Relaxed crystal structures

Ba2MgGe2 (P4/mbm), relaxed in PBE:
{"group": "P4/mbm", "cell": {"a": 7.791, "c": 5.174}, "sites": [["Ba", "4h", 0.3279, 0.8279, 0.5], ["Mg", "2a", 0, 0, 0], ["Ge", "4g", 0.1193, 0.6193, 0]]}

Ca2MgGe2 (P4/mbm), relaxed in PBE:
{"group": "P4/mbm", "cell": {"a": 7.332, "c": 4.546}, "sites": [["Ca", "4h", 0.328, 0.828, 0.5], ["Mg", "2a", 0, 0, 0], ["Ge", "4g", 0.1243, 0.6243, 0]]}

MgAlGe (P4/nmm), relaxed in PBE:
{"group": "P4/nmm", "origin": 1, "cell": {"a": 4.112, "c": 6.865}, "sites": [["Al", "2a", 0, 0, 0], ["Mg", "2c", 0, 0.5, 0.6525], ["Ge", "2c", 0, 0.5, 0.2495]]}

MgZnGe (P4/nmm), relaxed in PBE:
{"group": "P4/nmm", "origin": 1, "cell": {"a": 4.075, "c": 6.717}, "sites": [["Zn", "2a", 0, 0, 0], ["Mg", "2c", 0, 0.5, 0.6591], ["Ge", "2c", 0, 0.5, 0.2523]]}

MgAgGe (P4/nmm), relaxed in PBE:
{"group": "P4/nmm", "origin": 1, "cell": {"a": 4.189, "c": 6.664}, "sites": [["Ag", "2a", 0, 0, 0], ["Mg", "2c", 0, 0.5, 0.6782], ["Ge", "2c", 0, 0.5, 0.2705]]}

BaMg4Ge2 (P42/mnm), relaxed in PBE:
{"group": "P4_2/mnm", "cell": {"a": 8.792, "c": 4.452}, "sites": [["Ba", "2b", 0, 0, 0.5], ["Mg", "8i", 0.3356, 0.9137, 0], ["Ge", "4f", 0.2164, 0.2164, 0]]}

MgAl2Ge2 (P-3m1), relaxed in PBE:
{"group": "P-3m1", "cell": {"a": 4.133, "c": 6.805}, "sites": [["Mg", "1a", 0, 0, 0], ["Al", "2d", "1/3", "2/3", 0.6312], ["Ge", "2d", "1/3", "2/3", 0.239]]}

MgGaGe (P4/nmm), relaxed in PBE:
{"group": "P4/nmm", "origin": 1, "cell": {"a": 4.284, "c": 6.704}, "sites": [["Ga", "2a", 0, 0, 0], ["Mg", "2c", 0, 0.5, 0.6591], ["Ge", "2c", 0, 0.5, 0.2499]]}

Mg2AgAlGe2 (P-4m2), relaxed in PBE:
{"group": "P-4m2", "cell": {"a": 4.128, "c": 6.832}, "sites": [["Ag", "1a", 0, 0, 0], ["Al", "1b", 0.5, 0.5, 0], ["Mg", "2g", 0, 0.5, 0.6607], ["Ge", "2g", 0, 0.5, 0.2613]]}

Mg2CuAlGe2 (P-4m2), relaxed in PBE:
{"group": "P-4m2", "cell": {"a": 4.01, "c": 6.683}, "sites": [["Cu", "1a", 0, 0, 0], ["Al", "1b", 0.5, 0.5, 0], ["Mg", "2g", 0, 0.5, 0.6596], ["Ge", "2g", 0, 0.5, 0.25]]}
